Relaxed structures from a DFT study of these cases:
- a regular Si-Si bond with added 2 F near the interface of SiO2 on Si(001) (model 2)
- a regular Si-Si bond near the interface of SiO2 on Si(001) (model 2)

They can include metastable forms and reference structures, such as a clean host or a free molecule. Learned potentials proposed many of the starting structures, and made any amorphous part.

A periodic cell (FH6O84Si167, charge -1), relaxed in r2SCAN:
258
Lattice="12.1738 0 0 0 12.1738 0 0.0833 -0.0539 29.9199" pbc="T T T"
H 12.109 8.174 0.044
Si 9.067 6.946 0.208
Si 7.035 10.748 0.536
Si 4.11 5.236 0.667
O 7.843 7.924 0.653
Si 0.935 0.4 0.816
O 8.607 5.564 0.913
O 3.853 6.786 1.049
H 3.531 1.219 1.09
Si 10.079 3.004 1.082
Si 11.159 7.751 1.089
O 2.045 11.413 1.134
Si 4.914 1.75 1.214
Si 0.036 4.093 1.221
Si 10.914 11.633 1.255
Si 7.311 8.84 1.931
O 2.978 9.089 1.864
Si 6.145 0.044 2.212
Si 8.745 4.576 2.217
Si 1.139 2.321 2.291
Si 4.738 3.745 2.368
Si 3.536 7.643 2.407
Si 2.513 10.551 2.449
Si 9.93 1.146 2.472
Si 12.054 6.067 2.459
Si 10.995 9.648 2.466
Si 6.755 4.257 3.513
Si 5.586 8.006 3.49
Si 7.937 0.659 3.623
Si 9.027 9.183 3.612
Si 4.353 11.473 3.615
Si 2.956 2.982 3.672
Si 1.79 6.678 3.7
Si 10.273 5.452 3.815
Si 0.643 10.205 3.832
Si 11.652 1.805 3.873
Si 6.144 6.121 4.847
Si 3.682 1.142 4.972
Si 7.309 2.466 4.983
Si 2.386 4.825 5.018
Si 9.631 7.345 5.039
Si 4.919 9.692 5.03
Si 8.493 10.993 5.008
Si 0.055 12.095 5.125
Si 10.979 3.652 5.157
Si 1.247 8.426 5.188
Si 4.306 5.462 6.213
Si 5.493 1.805 6.345
Si 1.899 0.546 6.42
Si 9.113 3.03 6.418
Si 7.845 6.696 6.398
Si 11.497 7.889 6.418
Si 6.707 10.351 6.39
Si 10.336 11.537 6.399
Si 0.625 4.273 6.488
Si 3.136 9.004 6.467
Si 6.099 -0.006 7.732
Si 4.877 3.647 7.679
Si 9.733 1.19 7.759
Si 1.244 2.386 7.768
Si 8.489 4.862 7.763
Si 12.109 6.094 7.813
Si 7.305 8.544 7.759
Si 10.95 9.73 7.779
Si 2.498 10.89 7.761
Si 3.732 7.124 7.852
F 4.19 5.635 8.894
Si 7.917 0.579 9.11
Si 11.574 1.785 9.117
Si 3.052 3.035 9.111
Si 6.681 4.243 9.119
Si 1.753 6.751 9.137
Si 5.51 7.988 9.147
Si 9.126 9.122 9.123
Si 0.628 10.35 9.111
Si 4.288 11.58 9.118
Si 10.299 5.458 9.152
Si 3.655 1.209 10.485
Si 7.287 2.39 10.461
Si 10.934 3.602 10.469
Si 2.402 4.887 10.458
Si 6.114 6.125 10.48
Si 9.724 7.317 10.497
Si 1.195 8.561 10.522
Si 4.883 9.792 10.506
Si 8.529 10.945 10.492
Si 12.19 12.143 10.509
Si 9.11 2.96 11.818
Si 0.588 4.242 11.803
Si 4.265 5.491 11.815
Si 1.856 0.566 11.877
Si 5.476 1.801 11.862
Si 7.916 6.73 11.868
Si 11.532 7.946 11.871
Si 3.045 9.186 11.862
Si 6.703 10.385 11.862
Si 10.362 11.506 11.874
Si 1.24 2.436 13.148
Si 8.506 4.826 13.104
Si 12.114 6.069 13.138
Si 3.685 7.336 13.145
Si 9.71 1.138 13.216
Si 4.898 3.67 13.175
Si 7.354 8.605 13.229
Si 10.969 9.725 13.336
Si 2.428 10.942 13.349
Si 6.036 12.145 13.272
Si 1.796 6.74 14.382
Si 11.597 1.788 14.462
Si 3.079 3.038 14.499
Si 6.739 4.271 14.531
Si 10.269 5.428 14.482
Si 5.515 7.963 14.514
Si 7.869 0.529 14.609
Si 9.13 9.17 14.721
Si 4.265 11.505 14.75
Si 0.597 10.345 14.771
Si 2.538 4.981 15.692
Si 10.973 3.598 15.786
Si 6.35 6.205 15.819
Si 7.4 2.454 15.864
Si 9.396 7.113 15.884
Si 12.147 0.139 16.028
Si 3.665 1.285 15.963
Si 1.153 8.347 15.979
Si 4.856 9.572 16.118
Si 8.485 10.99 16.166
O 7.861 6.658 16.453
Si 0.61 4.484 16.956
Si 4.217 6.031 17.031
Si 11.484 7.286 17.138
Si 5.562 1.989 17.201
Si 9.354 2.607 17.193
Si 10.098 0.279 17.259
Si 1.795 0.909 17.347
Si 3.207 8.224 17.29
Si 6.744 9.958 17.546
O 12.123 5.852 17.614
O 5.304 3.327 18.094
H 2.163 11.957 18.244
O 6.023 0.851 18.261
Si 1.455 2.995 18.511
O 11.337 8.08 18.546
O 9.145 3.379 18.657
Si 4.256 4.402 18.702
O 3.003 8.533 18.901
Si 6.022 11.606 19.02
O 2.879 3.606 19.052
O 9.897 10.164 19.193
O 8.831 7.844 19.437
Si 7.277 8.392 19.351
Si 10.483 11.658 19.413
O 6.254 7.118 19.499
Si 10.239 8.642 19.563
O 4.528 11.372 19.622
O 0.465 2.906 19.797
O 12.055 11.673 19.872
O 4.867 4.934 20.106
Si 8.904 3.213 20.252
O 7.058 11.7 20.272
O 7.889 1.986 20.509
Si 2.941 8.333 20.506
H 7.052 9.2 20.573
O 9.644 0.072 20.675
Si 5.377 6.363 20.654
O 2.327 0.033 20.809
O 1.443 7.913 20.949
Si 8.113 0.474 21.035
O 10.308 2.887 20.983
O 8.245 4.507 20.979
O 4.073 7.271 21.003
O 10.967 8.657 20.998
Si 3.655 11.276 20.972
Si 11.894 2.739 21.21
O 3.243 9.741 21.225
Si 0.751 12.095 21.183
Si 12.198 7.901 21.729
O 0.16 1.296 21.79
O 11.724 6.36 21.8
O 6.31 6 21.94
O 4.559 11.732 22.224
O 0.142 3.838 22.3
Si 7.342 4.794 22.307
O 0.667 10.957 22.302
H 7.923 0.36 22.483
O 6.592 3.418 22.752
Si 12.022 5.276 22.948
O 0.121 8.611 23.194
O 8.253 5.229 23.582
Si 12.23 10.191 23.568
O 1.162 5.785 23.716
Si 4.602 0.013 23.767
O 4.967 1.58 23.758
O 10.719 10.739 23.785
O 10.824 5.293 24.015
Si 6.121 2.642 24.097
O 3.145 11.914 24.419
Si 9.431 4.785 24.61
O 5.715 11.398 24.617
O 9.552 3.17 24.714
O 7.338 1.844 24.826
O 8.211 10.638 24.758
O 6.326 8.878 24.944
O 0.971 10.482 24.879
O 3.249 5.211 25.009
O 5.616 6.352 24.957
Si 9.732 11.089 25.019
O 5.505 3.743 25.093
O 9.674 0.532 25.222
Si 1.664 5.399 25.188
Si 6.732 10.391 25.342
Si 8.843 1.91 25.435
Si 4.753 5.096 25.505
Si 2.395 10.973 25.491
O 0.987 3.971 25.599
Si 6.057 7.602 25.88
O 3.327 9.706 25.873
O 9.21 5.452 26.071
O 1.295 6.616 26.195
O 10.308 10.168 26.214
O 2.927 2.464 26.559
O 7.393 7.248 26.715
O 0.466 1.55 26.806
Si 1.387 2.908 26.765
O 4.867 7.909 26.93
O 2.162 11.749 26.886
O 8.784 2.23 27.014
O 6.681 10.535 26.971
O 4.735 5.162 27.12
H 3.631 2.643 27.192
Si 8.286 6.023 27.273
Si 3.741 9.001 27.283
O 12.026 8.498 27.484
Si 1.102 7.428 27.588
Si 11.131 9.868 27.564
Si 0.909 0.226 27.668
O 7.309 4.814 27.753
O 12.01 11.205 27.832
O 2.433 8.302 27.923
O 5.439 2.916 28.076
O 1.136 3.694 28.137
O 5.523 0.297 28.249
Si 5.776 4.508 28.156
O 4.427 10.062 28.309
Si 5.848 10.87 28.355
O 9.288 0.147 28.484
Si 8.889 1.717 28.53
O 9.16 6.59 28.515
O 0.936 6.276 28.73
O 10.007 9.783 28.75
Si 5.874 1.673 29.041
O 1.274 0.737 29.161
O 7.469 1.827 29.287
Si 1.32 4.781 29.3
O 9.897 2.642 29.386
O 5.501 5.124 29.613
Si 9.397 11.09 29.58
O 2.898 4.705 29.729

A periodic cell (FH6O84Si167, charge +1), relaxed in HSE06:
258
Lattice="12.1738 0 0 0 12.1738 0 0.0833 -0.0539 29.9199" pbc="T T T"
H 12.076 8.153 0.059
Si 9.023 6.934 0.215
Si 7.014 10.74 0.535
Si 4.089 5.243 0.667
O 7.809 7.913 0.68
Si 0.912 0.398 0.824
O 8.569 5.56 0.936
Si 10.034 2.999 1.094
O 3.867 6.789 1.077
Si 11.117 7.737 1.093
H 3.507 1.216 1.158
Si 4.895 1.743 1.227
Si 12.167 4.091 1.222
O 2.026 11.424 1.16
Si 10.893 11.629 1.271
Si 7.282 8.841 1.937
O 2.965 9.092 1.893
Si 6.135 0.039 2.212
Si 8.708 4.578 2.233
Si 1.105 2.329 2.293
Si 4.72 3.747 2.365
Si 3.52 7.645 2.417
Si 9.898 1.137 2.482
Si 12.018 6.06 2.467
Si 10.964 9.634 2.465
Si 2.493 10.554 2.457
Si 6.714 4.261 3.533
Si 5.563 8.003 3.508
Si 7.908 0.651 3.637
Si 8.995 9.186 3.609
Si 4.338 11.487 3.611
Si 2.935 2.994 3.666
Si 1.766 6.669 3.696
Si 10.239 5.452 3.817
Si 0.609 10.198 3.816
Si 11.622 1.801 3.866
Si 6.105 6.121 4.881
Si 3.657 1.155 4.963
Si 7.283 2.469 4.985
Si 2.364 4.827 5.031
Si 9.591 7.349 5.021
Si 4.917 9.709 5.018
Si 8.466 10.983 5.014
Si 10.934 3.643 5.14
Si 12.186 12.079 5.101
Si 1.201 8.417 5.167
Si 5.464 1.822 6.343
Si 4.265 5.472 6.282
Si 1.863 0.521 6.373
Si 9.084 3.024 6.418
Si 7.821 6.7 6.393
Si 11.449 7.895 6.392
Si 3.084 9.086 6.404
Si 6.681 10.354 6.403
Si 10.311 11.522 6.392
Si 0.583 4.257 6.453
Si 6.076 0.009 7.732
Si 9.708 1.176 7.741
Si 1.181 2.346 7.697
Si 4.855 3.664 7.696
Si 8.46 4.867 7.745
Si 3.67 7.253 7.731
Si 12.06 6.083 7.75
Si 7.259 8.525 7.762
Si 10.92 9.717 7.775
Si 2.468 10.914 7.77
Si 3.014 2.952 9.013
Si 1.746 6.755 9.021
Si 7.902 0.572 9.101
Si 11.548 1.749 9.095
Si 6.662 4.233 9.123
Si 10.274 5.454 9.137
Si 5.445 7.925 9.134
Si 9.092 9.115 9.12
Si 0.612 10.319 9.107
Si 4.278 11.58 9.116
Si 2.003 4.728 10.129
Si 10.827 3.554 10.421
Si 3.641 1.206 10.496
Si 7.257 2.371 10.455
Si 6.207 6.138 10.456
Si 9.754 7.326 10.481
Si 1.232 8.528 10.509
Si 4.88 9.773 10.486
Si 8.525 10.945 10.483
Si 12.182 12.122 10.498
F 3.269 5.123 11.277
Si 9.06 2.934 11.817
Si 0.439 4.195 11.763
Si 11.558 7.949 11.849
Si 6.704 10.38 11.84
Si 1.843 0.554 11.864
Si 5.474 1.795 11.863
Si 7.978 6.753 11.881
Si 3.068 9.192 11.855
Si 10.362 11.5 11.863
Si 4.707 5.629 12.14
Si 1.26 2.444 13.108
Si 8.533 4.819 13.101
Si 12.143 6.076 13.105
Si 9.724 1.131 13.207
Si 3.76 7.441 13.245
Si 7.384 8.63 13.226
Si 5.024 3.621 13.283
Si 10.999 9.732 13.319
Si 2.444 10.946 13.342
Si 6.044 12.135 13.266
Si 11.62 1.798 14.438
Si 1.833 6.728 14.363
Si 3.095 3.065 14.48
Si 10.309 5.423 14.463
Si 7.894 0.515 14.598
Si 6.84 4.255 14.611
Si 5.591 8.031 14.585
Si 9.165 9.18 14.708
Si 4.28 11.509 14.748
Si 0.622 10.349 14.757
Si 2.573 4.993 15.688
Si 11.003 3.595 15.775
Si 6.399 6.221 15.837
Si 3.679 1.302 15.937
Si 7.457 2.412 15.899
Si 9.437 7.12 15.858
Si 12.182 0.15 16.003
Si 1.185 8.346 15.951
Si 4.891 9.618 16.169
Si 8.515 10.994 16.163
O 7.915 6.666 16.441
Si 0.639 4.49 16.942
Si 4.253 6.053 17.016
Si 11.514 7.293 17.111
Si 10.145 0.271 17.242
Si 5.575 1.994 17.194
Si 9.406 2.593 17.204
Si 1.816 0.935 17.332
Si 3.232 8.231 17.286
O 12.143 5.858 17.57
Si 6.783 9.999 17.576
O 5.333 3.37 18.018
H 2.197 11.98 18.216
O 5.963 0.869 18.283
Si 1.487 3.019 18.51
O 11.353 8.091 18.502
O 9.182 3.375 18.647
Si 4.296 4.419 18.681
O 2.988 8.493 18.887
O 2.924 3.619 19.01
Si 6.026 11.631 19.051
O 9.938 10.164 19.162
O 8.859 7.854 19.406
Si 7.313 8.412 19.368
Si 10.517 11.652 19.402
O 6.271 7.159 19.503
Si 10.269 8.643 19.541
O 4.547 11.336 19.641
O 0.511 2.951 19.794
O 12.082 11.695 19.854
O 4.918 4.947 20.069
Si 8.942 3.221 20.249
O 7.066 11.733 20.288
O 7.929 1.995 20.497
Si 2.94 8.303 20.501
O 9.661 0.071 20.638
Si 5.406 6.373 20.648
H 7.118 9.23 20.584
O 2.344 0.01 20.799
O 1.45 7.874 20.946
Si 8.146 0.489 21.036
O 10.351 2.891 20.953
O 8.278 4.506 20.978
O 4.084 7.253 20.984
O 10.998 8.648 20.966
Si 3.66 11.246 20.985
Si 11.932 2.763 21.204
O 3.234 9.714 21.206
Si 0.77 12.105 21.177
Si 12.208 7.894 21.731
O 0.205 1.32 21.764
O 11.709 6.366 21.822
O 6.34 6 21.921
O 4.548 11.685 22.246
O 0.153 3.856 22.302
Si 7.361 4.788 22.301
O 0.643 10.981 22.298
H 7.984 0.374 22.485
O 6.593 3.421 22.73
Si 12.013 5.282 22.965
O 0.127 8.631 23.176
O 8.257 5.211 23.584
Si 12.224 10.204 23.565
O 4.981 1.565 23.722
O 1.145 5.794 23.738
Si 4.605 0.003 23.777
O 10.712 10.734 23.799
O 10.816 5.281 24.028
Si 6.113 2.644 24.071
O 3.157 11.923 24.447
Si 9.425 4.781 24.626
O 5.722 11.399 24.628
O 7.331 1.865 24.814
O 9.551 3.171 24.754
O 8.206 10.619 24.781
O 5.591 6.351 24.948
O 0.973 10.496 24.865
O 3.224 5.212 25.023
O 6.311 8.875 24.96
Si 9.722 11.086 25.029
O 5.472 3.74 25.054
O 9.649 0.528 25.222
Si 1.644 5.401 25.206
Si 8.826 1.907 25.442
Si 6.724 10.383 25.354
Si 4.734 5.091 25.487
Si 2.384 10.984 25.5
O 0.965 3.978 25.625
Si 6.029 7.593 25.881
O 3.299 9.713 25.899
O 9.188 5.457 26.08
O 1.271 6.614 26.214
O 10.306 10.182 26.232
O 2.89 2.441 26.571
O 7.354 7.23 26.727
O 0.431 1.559 26.84
Si 1.361 2.908 26.779
O 4.835 7.897 26.924
O 2.127 11.758 26.89
O 8.745 2.2 27.026
O 6.659 10.536 26.984
O 4.731 5.142 27.103
H 3.605 2.644 27.179
Si 8.256 6.015 27.277
Si 3.718 8.988 27.29
O 12.012 8.504 27.508
Si 1.081 7.43 27.597
Si 11.12 9.872 27.578
Si 0.884 0.23 27.681
O 7.292 4.8 27.769
O 2.415 8.29 27.939
O 11.992 11.207 27.868
O 5.412 2.905 28.091
Si 5.758 4.495 28.148
O 1.135 3.693 28.158
O 5.474 0.278 28.277
O 4.415 10.031 28.329
Si 5.817 10.857 28.355
O 9.274 0.145 28.52
Si 8.851 1.706 28.541
O 9.118 6.583 28.532
O 0.901 6.282 28.745
O 9.996 9.781 28.767
Si 5.839 1.658 29.042
O 1.25 0.733 29.18
O 7.43 1.792 29.301
Si 1.286 4.791 29.305
O 9.839 2.642 29.411
O 5.461 5.112 29.603
Si 9.382 11.081 29.59
O 2.845 4.727 29.788

A periodic cell (FH6O84Si167, charge -1), relaxed in HSE06:
258
Lattice="12.1738 0 0 0 12.1738 0 0.0833 -0.0539 29.9199" pbc="T T T"
H 12.081 8.153 0.061
Si 9.043 6.935 0.234
Si 7.034 10.741 0.555
Si 4.107 5.238 0.688
O 7.824 7.909 0.689
Si 0.93 0.393 0.84
O 8.6 5.553 0.941
H 3.528 1.212 1.142
Si 10.067 2.999 1.107
O 3.88 6.786 1.084
Si 11.137 7.741 1.112
Si 4.913 1.741 1.244
Si 0.021 4.091 1.244
O 2.043 11.416 1.166
Si 10.914 11.625 1.286
O 2.978 9.087 1.888
Si 7.304 8.838 1.958
Si 6.149 0.037 2.233
Si 8.742 4.573 2.247
Si 1.132 2.321 2.304
Si 4.741 3.743 2.383
Si 3.538 7.646 2.431
Si 9.929 1.141 2.495
Si 12.043 6.064 2.481
Si 10.992 9.638 2.49
Si 2.513 10.548 2.47
Si 6.751 4.254 3.535
Si 5.584 8.012 3.516
Si 7.937 0.656 3.642
Si 9.023 9.182 3.631
Si 4.355 11.47 3.631
Si 2.954 2.981 3.68
Si 1.784 6.678 3.712
Si 10.268 5.451 3.838
Si 0.641 10.199 3.849
Si 11.652 1.805 3.888
Si 6.143 6.121 4.862
Si 3.683 1.143 4.98
Si 7.307 2.463 4.998
Si 2.383 4.823 5.024
Si 4.918 9.695 5.05
Si 8.493 10.992 5.024
Si 9.627 7.346 5.054
Si 0.053 12.093 5.134
Si 10.979 3.65 5.171
Si 1.246 8.422 5.202
Si 4.302 5.461 6.221
Si 1.898 0.545 6.424
Si 5.489 1.808 6.356
Si 9.112 3.027 6.428
Si 7.843 6.694 6.41
Si 11.495 7.886 6.427
Si 6.707 10.352 6.402
Si 10.337 11.534 6.408
Si 0.625 4.272 6.495
Si 3.135 9.002 6.478
Si 6.098 -0.004 7.737
Si 4.875 3.653 7.687
Si 9.734 1.187 7.764
Si 1.246 2.384 7.77
Si 8.49 4.86 7.768
Si 12.11 6.092 7.818
Si 7.303 8.543 7.766
Si 10.95 9.727 7.784
Si 2.497 10.89 7.763
Si 3.732 7.122 7.854
F 4.194 5.625 8.903
Si 7.917 0.577 9.11
Si 11.576 1.783 9.115
Si 3.053 3.033 9.11
Si 6.681 4.241 9.12
Si 1.757 6.749 9.136
Si 5.506 7.983 9.147
Si 9.125 9.12 9.124
Si 0.628 10.349 9.111
Si 4.286 11.579 9.117
Si 10.3 5.457 9.154
Si 2.409 4.887 10.45
Si 3.655 1.207 10.482
Si 7.288 2.387 10.457
Si 10.936 3.6 10.464
Si 6.11 6.121 10.474
Si 9.724 7.316 10.495
Si 1.196 8.559 10.518
Si 4.881 9.79 10.499
Si 8.529 10.944 10.487
Si 12.191 12.142 10.504
Si 9.111 2.955 11.807
Si 0.592 4.243 11.79
Si 4.267 5.489 11.808
Si 1.856 0.564 11.869
Si 5.477 1.798 11.855
Si 7.913 6.728 11.859
Si 11.533 7.945 11.863
Si 3.045 9.186 11.854
Si 6.701 10.384 11.85
Si 10.364 11.504 11.866
Si 1.239 2.436 13.132
Si 8.507 4.821 13.087
Si 12.115 6.066 13.124
Si 3.686 7.336 13.133
Si 9.71 1.134 13.203
Si 4.901 3.668 13.162
Si 7.354 8.606 13.212
Si 10.971 9.726 13.326
Si 2.429 10.94 13.338
Si 6.034 12.141 13.261
Si 11.596 1.787 14.442
Si 1.795 6.742 14.362
Si 3.08 3.037 14.477
Si 6.743 4.264 14.514
Si 10.27 5.42 14.461
Si 5.516 7.966 14.497
Si 7.871 0.523 14.593
Si 9.128 9.171 14.7
Si 4.264 11.502 14.738
Si 0.6 10.345 14.758
Si 2.541 4.982 15.663
Si 7.4 2.445 15.845
Si 10.973 3.592 15.767
Si 6.357 6.206 15.789
Si 9.396 7.111 15.85
Si 3.662 1.288 15.941
Si 12.151 0.143 16.007
Si 1.153 8.344 15.96
Si 4.856 9.57 16.103
Si 8.484 10.988 16.148
O 7.865 6.658 16.421
Si 0.613 4.485 16.924
Si 4.224 6.035 16.991
Si 11.479 7.281 17.107
Si 10.102 0.276 17.23
Si 5.557 1.991 17.178
Si 9.352 2.6 17.172
Si 1.792 0.928 17.328
Si 3.207 8.215 17.267
Si 6.74 9.97 17.532
O 12.115 5.848 17.569
O 5.31 3.342 18.049
H 2.162 11.986 18.233
O 5.994 0.858 18.251
Si 1.464 3.018 18.49
O 11.325 8.054 18.521
O 9.132 3.359 18.639
Si 4.269 4.414 18.665
O 2.996 8.495 18.881
O 2.894 3.622 19.011
Si 6.015 11.616 19.009
O 9.942 10.162 19.156
Si 7.277 8.415 19.344
O 8.828 7.87 19.431
Si 10.499 11.661 19.384
O 6.258 7.142 19.499
Si 10.249 8.64 19.542
O 4.534 11.369 19.629
O 0.495 2.953 19.789
O 12.065 11.704 19.852
O 4.88 4.947 20.066
Si 8.914 3.206 20.236
O 7.062 11.709 20.247
O 7.907 1.982 20.518
Si 2.94 8.313 20.487
O 9.648 0.061 20.639
Si 5.385 6.365 20.638
H 7.054 9.231 20.56
O 2.332 0.021 20.808
O 10.33 2.89 20.941
O 1.446 7.893 20.942
Si 8.125 0.464 21.017
O 8.259 4.495 20.975
O 4.076 7.262 20.993
O 10.98 8.651 20.972
Si 3.653 11.26 20.97
Si 11.912 2.766 21.189
O 3.234 9.726 21.194
Si 0.755 12.114 21.169
Si 12.203 7.905 21.721
O 0.187 1.327 21.764
O 11.716 6.373 21.824
O 6.317 5.986 21.918
O 4.544 11.693 22.237
O 0.126 3.856 22.297
Si 7.347 4.784 22.296
O 0.634 10.991 22.296
H 7.945 0.326 22.464
O 6.59 3.415 22.743
Si 12.006 5.284 22.964
O 0.126 8.637 23.172
O 8.249 5.214 23.577
Si 12.225 10.209 23.561
O 4.985 1.558 23.734
O 1.142 5.78 23.742
Si 4.609 -0.004 23.77
O 10.713 10.736 23.806
O 10.807 5.292 24.027
Si 6.114 2.641 24.084
O 3.162 11.919 24.444
Si 9.416 4.788 24.623
O 5.724 11.384 24.616
O 7.33 1.867 24.835
O 9.544 3.177 24.751
O 8.21 10.619 24.787
O 0.979 10.497 24.86
O 3.225 5.223 25.033
O 5.598 6.346 24.963
O 6.321 8.868 24.966
Si 9.725 11.088 25.036
O 5.463 3.737 25.061
O 9.65 0.531 25.222
Si 1.643 5.402 25.214
Si 6.727 10.379 25.359
Si 8.831 1.912 25.452
Si 4.734 5.089 25.503
Si 2.388 10.983 25.5
O 0.97 3.977 25.636
Si 6.034 7.591 25.893
O 3.304 9.714 25.9
O 9.181 5.464 26.077
O 1.268 6.619 26.215
O 10.31 10.183 26.236
O 2.905 2.46 26.572
O 7.358 7.233 26.742
O 0.446 1.56 26.85
Si 1.372 2.912 26.795
O 4.835 7.899 26.928
O 2.136 11.763 26.887
O 8.774 2.206 27.034
O 6.661 10.536 26.985
O 4.736 5.139 27.116
H 3.612 2.624 27.201
Si 8.262 6.016 27.292
Si 3.724 8.996 27.298
O 12.015 8.504 27.508
Si 1.085 7.43 27.606
Si 11.123 9.874 27.587
Si 0.897 0.229 27.692
O 7.295 4.797 27.766
O 2.418 8.297 27.937
O 12.005 11.205 27.858
O 5.421 2.9 28.099
O 1.147 3.697 28.169
Si 5.763 4.49 28.164
O 5.498 0.28 28.282
O 4.425 10.039 28.329
Si 5.837 10.858 28.375
O 9.291 0.15 28.527
O 9.127 6.58 28.54
Si 8.875 1.712 28.554
O 0.918 6.278 28.746
O 10.002 9.789 28.771
Si 5.856 1.658 29.062
O 1.269 0.723 29.186
O 7.449 1.807 29.297
Si 1.305 4.79 29.327
O 9.865 2.648 29.416
O 5.477 5.114 29.613
Si 9.396 11.089 29.611
O 2.872 4.729 29.78
